Relaxed point defects in Mg5Al2Se4Te4 (I-4m2)

Each is one defect in a periodic cell, named by the atoms that it adds and removes. Nearby atoms may have rearranged, and its site needn't be the most stable one. Unless it was free, the lattice is the bulk crystal's, which may come from another functional.

One interstitial Te atom (Al8Mg20Se16Te17, charge -1, atomic moments summing to 0.6 μB), loosely relaxed in r2SCAN+rVV10:
61
Lattice="-8.7434 8.7434 0 8.7434 8.7434 0 0 8.7434 -11.7354" pbc="T T T"
Al -3.893 17.446 -11.686
Al 3.897 17.436 -11.707
Mg -4.367 21.839 -11.734
Mg 4.373 21.842 -11.728
Se 5.88 17.449 -10.526
Se -5.886 17.461 -10.524
Se -1.906 17.475 -10.424
Se 1.908 17.469 -10.442
Te -2.083 13.096 -10.233
Te 2.088 13.097 -10.241
Te -2.092 21.898 -10.226
Te 2.093 21.895 -10.227
Te -0.015 9.046 -9.109
Mg -2.345 10.653 -8.813
Mg 2.341 10.658 -8.812
Mg -2.407 15.541 -8.81
Mg 2.416 15.542 -8.824
Mg -6.477 15.634 -8.769
Mg 6.473 15.631 -8.76
Mg -2.392 19.433 -8.834
Mg 2.397 19.425 -8.849
Te 0.008 15.285 -7.354
Te 0.005 19.635 -7.376
Se -4.371 10.818 -7.216
Se 4.366 10.823 -7.213
Se -4.405 15.414 -7.211
Se 4.4 15.408 -7.208
Te 0.003 6.109 -7.133
Te 0.004 11.39 -7.057
Mg -0.001 8.726 -6.201
Al -4.394 17.488 -6.073
Al 4.393 17.485 -6.072
Mg 0.002 17.473 -5.778
Al 0.006 21.561 -5.559
Al 0.024 13.447 -5.453
Te -2.191 8.742 -4.496
Te 2.189 8.743 -4.491
Se -6.621 12.894 -4.49
Se 6.631 12.892 -4.49
Se -2.105 13.337 -4.439
Se 2.149 13.328 -4.433
Te -2.315 17.484 -4.343
Te 2.315 17.482 -4.337
Mg -1.906 6.266 -3.119
Mg 1.906 6.265 -3.12
Mg -1.914 11.197 -3.081
Mg 1.925 11.196 -3.072
Mg -6.723 11.036 -2.767
Mg 6.734 11.034 -2.772
Mg -2.01 15.215 -2.735
Mg 2.03 15.209 -2.729
Te -4.178 6.597 -1.552
Te 4.188 6.585 -1.57
Te -4.201 10.836 -1.534
Te 4.213 10.843 -1.533
Se 0 6.384 -1.418
Se 0.001 11.092 -1.392
Se 0.003 2.188 -1.197
Se 0.007 15.299 -1.165
Al 0.002 4.343 -0.192
Al 0.003 13.134 -0.168

One interstitial Mg atom (Al8Mg21Se16Te16, charge +2), relaxed in r2SCAN+rVV10:
61
Lattice="-8.7434 8.7434 0 8.7434 8.7434 0 0 8.7434 -11.7354" pbc="T T T"
Mg -4.373 13.145 -11.66
Al -4.371 17.537 -11.528
Al 4.372 17.488 -11.527
Se -6.473 17.506 -10.429
Se -2.271 17.507 -10.426
Se 2.268 17.517 -10.431
Se 6.472 17.517 -10.428
Te 2.101 13.141 -10.264
Te -2.105 21.884 -10.261
Te -2.084 13.143 -10.193
Te 2.08 21.887 -10.196
Mg 2.336 10.753 -8.873
Mg 2.335 15.529 -8.873
Mg 6.406 15.529 -8.869
Mg -2.339 19.496 -8.869
Mg -2.404 10.728 -8.79
Mg -6.338 15.555 -8.789
Mg -2.406 15.555 -8.785
Mg 2.403 19.472 -8.795
Te -0.017 6.496 -7.347
Te 0.019 11.043 -7.346
Te 0.017 15.238 -7.346
Te -0.018 19.784 -7.35
Se -4.375 10.79 -7.159
Se 4.368 10.895 -7.219
Se 4.368 15.388 -7.221
Se -4.374 15.492 -7.152
Al -4.374 17.523 -5.961
Al 4.368 17.505 -5.966
Mg -0.002 8.769 -5.852
Mg -0.002 17.513 -5.852
Mg 4.367 13.142 -5.84
Al -0.007 4.395 -5.734
Al 0.004 13.14 -5.729
Se -6.721 13.139 -4.542
Se -2.031 13.141 -4.545
Se 2.118 13.139 -4.466
Se 6.621 13.141 -4.472
Te -2.274 8.75 -4.353
Te 2.265 8.79 -4.346
Te -2.272 17.534 -4.35
Te 2.266 17.493 -4.348
Mg 1.96 6.363 -2.909
Mg -6.788 11.171 -2.907
Mg -1.961 11.172 -2.913
Mg -1.961 15.109 -2.912
Mg -1.982 6.435 -2.826
Mg 1.976 11.103 -2.813
Mg 6.761 11.105 -2.82
Mg 1.978 15.177 -2.819
Te 4.372 6.685 -1.502
Te -4.372 10.851 -1.506
Te -4.372 6.668 -1.435
Te 4.37 10.874 -1.431
Se 0.006 2.295 -1.265
Se 0.007 6.501 -1.27
Se -0.018 11.038 -1.263
Se -0.014 15.246 -1.266
Al -0.022 4.399 -0.171
Al 0.019 13.143 -0.17
Mg -4.372 13.139 -0.04

One interstitial Al atom (Al9Mg20Se16Te16, charge +3), relaxed in r2SCAN+rVV10:
61
Lattice="-8.7434 8.7434 0 8.7434 8.7434 0 0 8.7434 -11.7354" pbc="T T T"
Al -4.432 17.486 -11.687
Al 4.436 17.487 -11.687
Se -6.651 17.487 -10.428
Se -2.461 17.487 -10.42
Se 2.461 17.486 -10.422
Se 6.652 17.486 -10.424
Te -2.112 13.081 -10.224
Te 2.113 13.081 -10.226
Te -2.113 21.897 -10.227
Te 2.114 21.897 -10.228
Mg -2.441 15.514 -8.788
Mg 2.441 15.514 -8.79
Mg -2.442 19.462 -8.791
Mg 2.442 19.462 -8.793
Mg -2.341 10.787 -8.694
Mg 2.342 10.787 -8.697
Mg -6.401 15.445 -8.696
Mg 6.403 15.443 -8.692
Te 0 15.194 -7.431
Te 0.001 19.775 -7.436
Te 0.001 6.472 -7.27
Te 0.001 11.012 -7.271
Se -4.341 10.841 -7.167
Se 4.339 10.841 -7.167
Se -4.405 15.391 -7.166
Se 4.402 15.391 -7.165
Al -4.43 17.488 -6.063
Al 4.434 17.488 -6.06
Mg 0.002 17.486 -5.977
Mg 0.002 8.743 -5.764
Al 0.003 4.31 -5.682
Al 0.002 13.173 -5.68
Se -6.645 13.082 -4.576
Se -2.096 13.148 -4.578
Se 2.1 13.148 -4.578
Se 6.648 13.083 -4.576
Te -2.27 17.488 -4.47
Te 2.272 17.488 -4.466
Te -2.287 8.743 -4.308
Te 2.291 8.743 -4.308
Mg -1.97 6.301 -2.952
Mg 1.976 6.301 -2.951
Mg -6.695 11.087 -3.044
Mg 6.7 11.086 -3.047
Mg -1.969 11.186 -2.954
Mg 1.975 11.186 -2.952
Mg -2.043 15.146 -3.048
Mg 2.049 15.144 -3.047
Te -4.403 6.63 -1.512
Te 4.408 6.631 -1.512
Te -4.401 10.854 -1.514
Te 4.407 10.856 -1.515
Se 0.002 2.092 -1.317
Se 0.002 6.28 -1.321
Se 0.001 11.208 -1.321
Se 0.002 15.397 -1.319
Al 0.002 4.307 -0.054
Al 0.002 13.182 -0.056
Mg -4.371 13.114 -0.004
Mg 4.373 13.114 -0.003
Al 0 17.487 -0.004

One interstitial Al atom (Al9Mg20Se16Te16, charge +2, atomic moments summing to 0.5 μB), relaxed in r2SCAN+rVV10:
61
Lattice="-8.7434 8.7434 0 8.7434 8.7434 0 0 8.7434 -11.7354" pbc="T T T"
Mg -4.368 13.113 -11.732
Mg -4.369 21.856 -11.732
Al -4.437 17.486 -11.644
Al 4.436 17.485 -11.64
Se -6.627 17.487 -10.433
Se -2.428 17.487 -10.416
Se 2.425 17.486 -10.414
Se 6.618 17.487 -10.42
Te -2.096 13.13 -10.237
Te 2.102 13.13 -10.237
Te -2.097 21.845 -10.239
Te 2.103 21.845 -10.236
Mg -2.429 15.52 -8.78
Mg 2.432 15.52 -8.778
Mg -2.43 19.455 -8.782
Mg 2.432 19.455 -8.78
Mg -2.355 10.789 -8.739
Mg 2.354 10.785 -8.747
Mg -6.389 15.448 -8.745
Mg 6.389 15.442 -8.738
Te 0 15.207 -7.385
Te 0 19.769 -7.386
Te 0.001 6.465 -7.31
Te 0.001 11.02 -7.311
Se -4.343 10.844 -7.17
Se 4.342 10.839 -7.175
Se -4.401 15.394 -7.174
Se 4.4 15.389 -7.169
Al -4.405 17.489 -6.063
Al 4.412 17.489 -6.065
Mg 0.001 17.488 -5.91
Mg 0.003 8.743 -5.813
Al 0.002 4.343 -5.669
Al 0.001 13.143 -5.671
Se -6.648 13.131 -4.561
Se -2.093 13.102 -4.56
Se 2.095 13.099 -4.562
Se 6.65 13.127 -4.559
Te -2.287 8.744 -4.352
Te -2.275 17.487 -4.412
Te 2.28 17.489 -4.415
Te 2.291 8.743 -4.35
Mg -6.72 11.137 -3.012
Mg 6.729 11.134 -3.008
Mg -2.014 15.096 -3.009
Mg 2.023 15.095 -3.016
Mg -1.956 6.352 -2.932
Mg 1.959 6.351 -2.929
Mg -1.954 11.136 -2.932
Mg 1.959 11.136 -2.929
Te -4.399 6.636 -1.504
Te 4.401 6.636 -1.501
Te -4.397 10.848 -1.505
Te 4.401 10.846 -1.503
Se 0.005 2.383 -1.32
Se 0 6.566 -1.297
Se 0 10.922 -1.296
Se 0.006 15.104 -1.323
Al -0.011 17.487 -0.232
Al 0.006 4.527 -0.119
Al 0.007 12.961 -0.119

Se in place of one Mg atom (Al8Mg19Se17Te16, charge +4), loosely relaxed in r2SCAN+rVV10:
60
Lattice="-8.7434 8.7434 0 8.7434 8.7434 0 0 8.7434 -11.7354" pbc="T T T"
Mg -4.37 13.207 -11.68
Mg 4.453 13.328 -11.675
Al 4.666 17.535 -11.596
Al -4.49 17.568 -11.54
Se -2.318 17.587 -10.555
Te 1.966 12.834 -10.442
Se -6.548 17.471 -10.369
Se 6.687 17.592 -10.42
Se 2.549 17.765 -10.345
Te -1.951 13.11 -10.153
Te -2.071 21.842 -10.197
Te 2.106 21.936 -10.208
Mg -2.921 15.62 -9.177
Mg 6.503 15.551 -8.959
Te 0.546 14.643 -8.912
Mg -2.46 19.437 -8.799
Mg 2.42 10.57 -8.651
Mg -2.402 10.676 -8.667
Mg -6.463 15.531 -8.709
Mg 2.478 19.751 -8.587
Se 2.483 16.413 -8.335
Te -0.037 19.822 -7.416
Te -0.091 6.507 -7.266
Te 0.011 10.998 -7.263
Se -4.396 15.322 -7.189
Se 4.455 15.615 -7.217
Se 4.394 10.824 -7.109
Se -4.291 10.999 -7.005
Al -4.369 17.432 -6.08
Al -4.275 8.949 -5.853
Mg 0.081 17.715 -5.802
Al -0.102 4.387 -5.659
Mg 0.007 8.732 -5.727
Al -0.011 12.607 -5.229
Se -6.727 13.087 -4.601
Se 6.5 13.148 -4.637
Se -2.14 13.059 -4.457
Se 2.13 13.063 -4.497
Te -2.228 17.327 -4.489
Te 2.306 17.367 -4.355
Te 2.34 8.724 -4.337
Te -2.256 8.791 -4.197
Mg 6.644 11.079 -3.152
Mg 1.937 6.307 -2.972
Mg -6.892 11.107 -3.02
Mg -2.027 6.294 -2.931
Mg -1.924 15.059 -2.854
Mg 1.999 11.068 -2.827
Mg 1.949 15.003 -2.809
Mg -2.088 11.157 -2.682
Se -0.175 2.123 -1.481
Te 4.369 6.755 -1.496
Te -4.384 6.71 -1.443
Te 4.414 10.907 -1.41
Te -4.612 10.983 -1.368
Se -0.032 6.405 -1.333
Se 0.007 10.996 -1.223
Se -0.003 15.222 -1.215
Al -0.128 4.228 -0.481
Al 0.018 13.108 -0.153

Se in place of one Mg atom (Al8Mg19Se17Te16, charge -2), loosely relaxed in r2SCAN+rVV10:
60
Lattice="-8.7434 8.7434 0 8.7434 8.7434 0 0 8.7434 -11.7354" pbc="T T T"
Al -4.244 17.421 -11.53
Al 4.266 17.421 -11.531
Se -6.349 17.352 -10.504
Se 6.359 17.361 -10.481
Se 2.2 17.427 -10.371
Te -2.111 13.023 -10.28
Te 2.102 13.028 -10.298
Se -2.192 17.423 -10.348
Te -2.119 21.804 -10.214
Te 2.12 21.806 -10.242
Mg 2.164 10.486 -8.761
Mg -2.404 15.419 -8.752
Mg 2.389 15.423 -8.773
Mg 2.465 19.405 -8.773
Mg -2.151 10.49 -8.729
Mg -6.418 15.479 -8.737
Mg 6.4 15.478 -8.72
Mg -2.457 19.4 -8.748
Se 0.02 9.424 -7.615
Te 0.02 12.022 -7.444
Te 0.009 19.705 -7.372
Te -0.005 6.344 -7.278
Se -4.257 10.764 -7.226
Se 4.245 10.767 -7.226
Te -0.001 15.303 -7.239
Se -4.396 15.376 -7.152
Se 4.366 15.37 -7.155
Al -4.241 8.717 -5.997
Al 4.219 8.723 -5.995
Al 0.01 4.303 -5.679
Mg -0.002 17.561 -5.746
Al 0.012 13.338 -5.256
Te -2.037 8.766 -4.598
Te 2.036 8.768 -4.556
Se 6.661 13.048 -4.538
Se -6.651 13.051 -4.523
Te -2.333 17.495 -4.352
Se -2.126 13.247 -4.288
Se 2.138 13.232 -4.26
Te 2.32 17.488 -4.338
Mg -1.903 6.43 -3.114
Mg 1.921 6.424 -3.081
Mg -1.952 11.027 -2.989
Mg 1.953 11.024 -2.948
Mg -6.741 11.116 -2.873
Mg 6.745 11.118 -2.888
Mg -2.001 15.223 -2.718
Mg 2.007 15.218 -2.695
Te 4.25 6.619 -1.498
Te -4.228 6.65 -1.514
Te -4.31 10.771 -1.475
Te 4.325 10.777 -1.47
Se -0.007 6.439 -1.379
Se -0.006 2.246 -1.297
Se -0.015 10.997 -1.298
Se -0.007 15.235 -1.129
Al -0.008 4.373 -0.216
Al -0.008 13.065 -0.14
Mg -4.355 13.074 -0.031
Mg 4.368 13.098 -0.047

Se in place of one Mg atom (Al8Mg19Se17Te16, charge -4), relaxed in r2SCAN+rVV10:
60
Lattice="-8.7434 8.7434 0 8.7434 8.7434 0 0 8.7434 -11.7354" pbc="T T T"
Mg -4.39 13.129 -11.648
Mg 4.36 13.123 -11.641
Al -3.969 17.483 -11.615
Al 3.931 17.486 -11.628
Se -6.007 17.474 -10.581
Se 5.959 17.481 -10.577
Se -1.963 17.484 -10.372
Se 1.917 17.485 -10.393
Te -2.078 13.043 -10.171
Te 2.045 13.047 -10.171
Te -2.075 21.941 -10.158
Te 2.044 21.935 -10.164
Se -0.021 8.73 -9.041
Mg -2.451 15.521 -8.775
Mg 2.413 15.528 -8.791
Mg 2.412 19.445 -8.796
Mg -2.448 19.451 -8.78
Mg -2.011 10.461 -8.701
Mg 1.97 10.455 -8.701
Mg -6.775 15.764 -8.68
Mg 6.737 15.769 -8.674
Se -4.278 10.775 -7.282
Se 4.233 10.771 -7.276
Te -0.016 15.36 -7.337
Se -4.51 15.459 -7.263
Se 4.465 15.462 -7.269
Te -0.015 19.618 -7.338
Te -0.015 6.23 -6.798
Te -0.016 11.26 -6.836
Al 4.213 8.748 -6.03
Al -4.254 8.751 -6.036
Mg -0.018 17.49 -5.702
Al -0.011 13.394 -5.533
Al -0.007 21.57 -5.518
Te -2.095 8.754 -4.582
Te 2.056 8.752 -4.569
Se -6.636 12.825 -4.39
Se 6.619 12.823 -4.392
Se -2.125 13.391 -4.401
Se 2.1 13.394 -4.399
Te -2.362 17.487 -4.315
Te 2.326 17.489 -4.312
Mg -1.919 6.328 -3.213
Mg 1.896 6.325 -3.201
Mg -1.926 11.162 -3.187
Mg 1.896 11.166 -3.183
Mg -6.708 10.995 -2.666
Mg 6.687 10.992 -2.672
Mg -2.056 15.228 -2.687
Mg 2.03 15.231 -2.681
Se -0.017 6.366 -1.455
Te -4.159 6.612 -1.506
Te 4.136 6.601 -1.505
Te -4.16 10.882 -1.483
Te 4.135 10.891 -1.492
Se -0.018 11.126 -1.438
Se -0.014 2.188 -1.129
Se -0.017 15.299 -1.14
Al -0.014 4.37 -0.16
Al -0.016 13.127 -0.15

Se in place of one Mg atom (Al8Mg19Se17Te16, charge +1, atomic moments summing to 0.6 μB), relaxed in r2SCAN+rVV10:
60
Lattice="-8.7434 8.7434 0 8.7434 8.7434 0 0 8.7434 -11.7354" pbc="T T T"
Al -4.364 17.487 -11.528
Al 4.333 17.487 -11.532
Se -6.472 17.486 -10.424
Se -2.28 17.485 -10.403
Se 2.241 17.486 -10.429
Se 6.44 17.485 -10.429
Te 2.107 13.114 -10.271
Te 2.105 21.86 -10.271
Te -2.096 13.08 -10.234
Te -2.098 21.891 -10.235
Mg -2.461 10.693 -8.794
Mg 2.407 10.721 -8.817
Mg -6.339 15.509 -8.815
Mg -2.424 15.499 -8.805
Mg 2.389 15.51 -8.816
Mg 6.279 15.534 -8.794
Mg -2.423 19.472 -8.807
Mg 2.391 19.462 -8.817
Te -0.022 6.266 -7.386
Te -0.017 11.22 -7.385
Te -0.014 15.218 -7.374
Te -0.012 19.751 -7.376
Se 4.353 10.85 -7.164
Se -4.403 10.85 -7.167
Se -4.392 15.382 -7.162
Se 4.338 15.378 -7.166
Se 0.484 8.743 -6.174
Al -4.284 17.488 -6.101
Al 4.359 17.486 -6.083
Mg 0.032 17.485 -5.877
Al -0.027 4.256 -5.603
Al -0.026 13.227 -5.599
Te -2.225 8.744 -4.455
Se -6.658 13.074 -4.542
Se 6.611 13.073 -4.54
Se -2.132 13.154 -4.538
Se 2.087 13.155 -4.538
Te -2.254 17.484 -4.381
Te 2.3 17.487 -4.368
Te 2.371 8.746 -4.297
Mg -1.955 6.333 -2.97
Mg -1.953 11.152 -2.967
Mg 1.911 6.248 -2.889
Mg -6.767 11.113 -2.895
Mg 6.77 11.124 -2.903
Mg 1.912 11.24 -2.882
Mg -1.974 15.103 -2.902
Mg 1.976 15.118 -2.893
Te -4.339 6.675 -1.503
Te 4.335 6.676 -1.518
Te -4.339 10.811 -1.505
Te 4.338 10.813 -1.516
Se -0.005 2.248 -1.287
Se -0.036 6.455 -1.286
Se -0.036 11.03 -1.282
Se -0.006 15.239 -1.286
Al -0.006 4.347 -0.186
Al -0.007 13.14 -0.185
Mg -4.358 13.116 -0.039
Mg 4.386 13.115 -0.035

Se in place of one Mg atom (Al8Mg19Se17Te16, charge +3, atomic moments summing to 0.6 μB), loosely relaxed in r2SCAN+rVV10:
60
Lattice="-8.7434 8.7434 0 8.7434 8.7434 0 0 8.7434 -11.7354" pbc="T T T"
Mg 4.395 13.353 -11.623
Al 4.48 17.586 -11.631
Al -4.474 17.573 -11.535
Se 2.297 17.798 -10.584
Se -2.306 17.605 -10.547
Se -6.541 17.5 -10.377
Se 6.471 17.513 -10.376
Te 1.91 12.888 -10.343
Te -2.086 13.066 -10.194
Te -2.095 21.885 -10.176
Te 2.115 21.935 -10.23
Mg -2.725 15.58 -9.168
Mg -6.383 15.535 -8.756
Mg 6.383 15.535 -8.783
Mg -2.457 19.468 -8.803
Mg -2.467 10.676 -8.708
Mg 2.424 19.638 -8.722
Mg 2.404 10.587 -8.641
Te 0.745 14.69 -8.58
Se 2.611 16.413 -8.428
Te -0.029 19.843 -7.428
Te -0.017 6.518 -7.317
Te -0.039 10.992 -7.28
Se -4.319 15.35 -7.236
Se -4.382 10.847 -7.062
Se 4.39 10.837 -7.109
Se 4.492 15.422 -6.959
Al -4.324 17.437 -6.091
Mg 0.201 17.649 -5.936
Al -4.27 8.83 -5.829
Al -0.044 4.42 -5.683
Mg 0.021 8.716 -5.741
Al -0.03 12.611 -5.25
Se -6.691 13.102 -4.588
Se 6.569 13.176 -4.635
Te -2.129 17.329 -4.562
Se -2.153 13.067 -4.465
Se 2.102 13.075 -4.501
Te 2.361 8.716 -4.362
Te 2.303 17.401 -4.304
Te -2.22 8.814 -4.181
Mg 6.735 11.077 -3.182
Mg -6.877 11.139 -2.985
Mg -2.017 6.32 -2.907
Mg 1.933 6.313 -2.949
Mg -1.944 15.088 -2.87
Mg 2.003 11.07 -2.847
Mg 1.934 15.022 -2.807
Mg -2.089 11.178 -2.673
Te 4.352 6.744 -1.511
Te 4.451 10.909 -1.543
Se -0.147 2.16 -1.433
Te -4.394 6.714 -1.444
Se -0.033 6.409 -1.296
Te -4.588 11.01 -1.345
Se 0.014 11.034 -1.224
Se -0.026 15.238 -1.222
Al -0.189 4.253 -0.379
Al 0.005 13.142 -0.126
Mg -4.379 4.412 -0.003

Se in place of one Mg atom (Al8Mg19Se17Te16, charge -1, atomic moments summing to 0.6 μB), loosely relaxed in r2SCAN+rVV10:
60
Lattice="-8.7434 8.7434 0 8.7434 8.7434 0 0 8.7434 -11.7354" pbc="T T T"
Al -4.236 17.445 -11.54
Al 4.242 17.444 -11.549
Se -6.349 17.402 -10.512
Se 6.351 17.405 -10.517
Se 2.191 17.44 -10.356
Te -2.103 13.03 -10.258
Te 2.096 13.035 -10.261
Se -2.192 17.436 -10.338
Te -2.113 21.813 -10.213
Te 2.112 21.813 -10.23
Mg 2.407 15.436 -8.763
Mg -6.327 15.507 -8.797
Mg 6.334 15.514 -8.792
Mg 2.457 19.417 -8.759
Mg -2.241 10.512 -8.746
Mg 2.239 10.512 -8.745
Mg -2.411 15.43 -8.749
Mg -2.455 19.415 -8.74
Se -0.004 9.178 -7.782
Te 0.007 6.322 -7.391
Te 0.009 11.758 -7.326
Te 0.005 19.769 -7.345
Se -4.28 10.786 -7.195
Se 4.272 10.781 -7.188
Te 0 15.241 -7.239
Se 4.382 15.368 -7.151
Se -4.39 15.364 -7.141
Al -4.246 8.72 -5.995
Al 4.242 8.717 -5.986
Mg 0.001 17.551 -5.768
Al 0.008 4.31 -5.589
Al 0.005 13.368 -5.26
Te -2.04 8.765 -4.592
Te 2.042 8.759 -4.57
Se -6.634 13.091 -4.514
Se 6.644 13.091 -4.524
Se -2.13 13.227 -4.317
Se 2.134 13.214 -4.303
Te -2.325 17.493 -4.345
Te 2.324 17.49 -4.346
Mg -1.904 6.456 -3.062
Mg 1.913 6.448 -3.041
Mg -1.939 11.024 -2.98
Mg 1.939 11.018 -2.959
Mg -6.733 11.127 -2.881
Mg 6.741 11.13 -2.889
Mg -2.008 15.206 -2.724
Mg 2.014 15.203 -2.718
Te 4.245 6.626 -1.49
Te -4.234 6.65 -1.499
Te -4.3 10.784 -1.486
Te 4.308 10.793 -1.489
Se -0.001 2.265 -1.307
Se -0.005 6.462 -1.333
Se -0.009 10.988 -1.288
Se -0.001 15.226 -1.15
Al -0.002 4.377 -0.208
Al -0.005 13.064 -0.153
Mg -4.369 13.077 -0.014
Mg 4.373 13.094 -0.029

Se in place of one Mg atom (Al8Mg19Se17Te16, charge -3, atomic moments summing to 0.6 μB), loosely relaxed in r2SCAN+rVV10:
60
Lattice="-8.7434 8.7434 0 8.7434 8.7434 0 0 8.7434 -11.7354" pbc="T T T"
Mg -4.391 13.126 -11.671
Mg 4.357 13.12 -11.672
Al -4.017 17.48 -11.61
Al 3.98 17.483 -11.623
Se -6.066 17.476 -10.56
Se 6.023 17.477 -10.563
Se -2.016 17.482 -10.352
Se 1.975 17.483 -10.369
Te -2.082 13.054 -10.186
Te 2.048 13.059 -10.189
Te -2.082 21.928 -10.181
Te 2.046 21.924 -10.181
Se -0.02 8.749 -8.884
Mg -2.441 15.507 -8.756
Mg 2.405 15.512 -8.769
Mg -2.439 19.466 -8.766
Mg 2.403 19.461 -8.778
Mg -2.097 10.514 -8.733
Mg 2.057 10.516 -8.731
Mg -6.697 15.713 -8.707
Mg 6.657 15.714 -8.711
Se -4.288 10.794 -7.263
Se 4.246 10.792 -7.257
Te -0.014 15.269 -7.306
Se 4.456 15.442 -7.252
Te -0.016 19.687 -7.316
Se -4.498 15.441 -7.245
Te -0.019 11.292 -6.961
Te -0.018 6.201 -6.926
Al 4.221 8.748 -6.039
Al 4.486 17.493 -6.046
Mg -0.016 17.483 -5.753
Al -0.011 4.133 -5.461
Al -0.012 13.337 -5.451
Te -2.092 8.757 -4.587
Te 2.054 8.757 -4.577
Se -6.627 12.888 -4.393
Se 6.605 12.884 -4.389
Se -2.141 13.336 -4.388
Se 2.117 13.334 -4.391
Te -2.358 17.49 -4.339
Te 2.326 17.489 -4.341
Mg -1.927 6.366 -3.158
Mg 1.899 6.363 -3.152
Mg -1.934 11.125 -3.131
Mg 1.903 11.129 -3.127
Mg -6.722 11.01 -2.711
Mg 6.698 11.008 -2.71
Mg -2.045 15.222 -2.718
Mg 2.021 15.22 -2.718
Te -4.19 6.628 -1.51
Te 4.163 6.619 -1.512
Te -4.196 10.858 -1.49
Te 4.166 10.872 -1.497
Se -0.016 6.398 -1.421
Se -0.017 11.091 -1.404
Se -0.013 2.2 -1.155
Se -0.013 15.288 -1.162
Al -0.015 4.376 -0.172
Al -0.015 13.119 -0.165

Se in place of one Al atom (Al7Mg20Se17Te16, charge +1), relaxed in r2SCAN+rVV10:
60
Lattice="-8.7434 8.7434 0 8.7434 8.7434 0 0 8.7434 -11.7354" pbc="T T T"
Al -4.373 17.485 -11.543
Al 4.371 17.49 -11.543
Se -6.475 17.494 -10.441
Se -2.269 17.478 -10.445
Se 2.269 17.48 -10.441
Se 6.474 17.494 -10.445
Te -2.072 13.114 -10.243
Te 2.087 13.115 -10.24
Te -2.227 21.86 -10.137
Te 2.258 21.86 -10.1
Mg -2.392 10.719 -8.81
Mg 2.398 10.72 -8.808
Mg -2.394 15.509 -8.812
Mg 2.398 15.51 -8.809
Mg -2.411 19.368 -8.75
Mg -6.326 15.604 -8.745
Mg 6.331 15.605 -8.749
Mg 2.416 19.371 -8.746
Te -0.001 6.459 -7.371
Te 0.002 11.021 -7.362
Te 0.002 15.21 -7.366
Te -0.001 19.774 -7.37
Se -4.349 10.829 -7.164
Se 4.355 10.848 -7.165
Se -4.348 15.4 -7.163
Se 4.354 15.379 -7.164
Al -4.368 17.495 -6.053
Al 4.375 17.477 -6.054
Mg 0.002 8.74 -5.88
Mg 0.001 17.491 -5.881
Al -0.001 4.373 -5.67
Al 0 13.117 -5.698
Se -6.643 13.115 -4.574
Se -2.097 13.114 -4.581
Se 2.085 13.114 -4.561
Se 6.642 13.115 -4.569
Te -2.272 8.717 -4.381
Te 2.276 8.717 -4.383
Te -2.271 17.511 -4.379
Te 2.277 17.512 -4.384
Mg -2.034 11.128 -3.002
Mg 2.017 11.122 -2.986
Mg -2.037 15.099 -3.002
Mg 2.02 15.107 -2.987
Mg -1.963 6.326 -2.93
Mg 1.963 6.324 -2.934
Mg -6.781 11.162 -2.936
Mg 6.782 11.161 -2.931
Te -4.376 6.654 -1.493
Te 4.371 6.658 -1.495
Te -4.372 10.828 -1.498
Te 4.368 10.832 -1.497
Se -0.021 10.912 -1.359
Se -0.021 15.311 -1.356
Se 0.002 2.273 -1.306
Se 0.002 6.47 -1.305
Al 0.008 4.371 -0.199
Se 0.004 13.114 -0.166
Mg -4.314 4.37 -0.031
Mg 4.317 4.37 -0.043

Te in place of one Mg atom (Al8Mg19Se16Te17, charge +4), relaxed in r2SCAN+rVV10:
60
Lattice="-8.7434 8.7434 0 8.7434 8.7434 0 0 8.7434 -11.7354" pbc="T T T"
Al -4.315 17.483 -11.584
Al 4.32 17.486 -11.535
Se -6.472 17.487 -10.579
Se 6.475 17.482 -10.536
Se -2.265 17.484 -10.412
Se 2.26 17.483 -10.38
Te -2.105 13.082 -10.221
Te 2.057 13.064 -10.201
Te -2.108 21.886 -10.229
Te 2.05 21.909 -10.19
Mg 2.586 10.626 -8.943
Mg -2.522 10.652 -8.908
Mg -6.149 15.608 -8.942
Mg 6.225 15.569 -8.908
Mg -2.396 15.507 -8.8
Mg 2.421 15.502 -8.773
Mg -2.402 19.464 -8.803
Mg 2.417 19.465 -8.774
Te 0.069 6.417 -7.522
Te 0.06 11.066 -7.517
Te 0 15.176 -7.358
Te -0.004 19.793 -7.362
Se 4.36 10.863 -7.156
Se -4.378 15.366 -7.153
Se -4.334 10.866 -7.142
Se 4.414 15.366 -7.138
Al -4.256 17.487 -6.158
Al 4.254 17.489 -6.145
Te -0.014 8.742 -5.861
Mg -0.021 17.486 -5.881
Al 0.013 4.264 -5.595
Al 0.012 13.22 -5.59
Se -6.614 13.137 -4.583
Se -2.112 13.083 -4.592
Se 2.128 13.089 -4.581
Se 6.634 13.155 -4.595
Te -2.32 17.491 -4.363
Te 2.273 17.483 -4.388
Te 2.315 8.74 -4.239
Te -2.335 8.754 -4.208
Mg -6.778 11.145 -2.956
Mg 6.756 11.171 -2.95
Mg 1.962 15.081 -2.953
Mg -1.987 15.067 -2.949
Mg -1.897 6.2 -2.813
Mg 1.893 6.188 -2.812
Mg -1.887 11.299 -2.809
Mg 1.898 11.295 -2.809
Te -4.338 10.817 -1.551
Te -4.346 6.661 -1.546
Te 4.323 6.673 -1.516
Te 4.325 10.817 -1.512
Se -0.012 2.266 -1.343
Se -0.014 15.222 -1.34
Se -0.001 6.474 -1.178
Se 0.004 11.01 -1.173
Al -0.023 4.319 -0.175
Al -0.022 13.168 -0.174
Mg -4.384 13.104 -0.018
Mg 4.358 13.125 -0.005
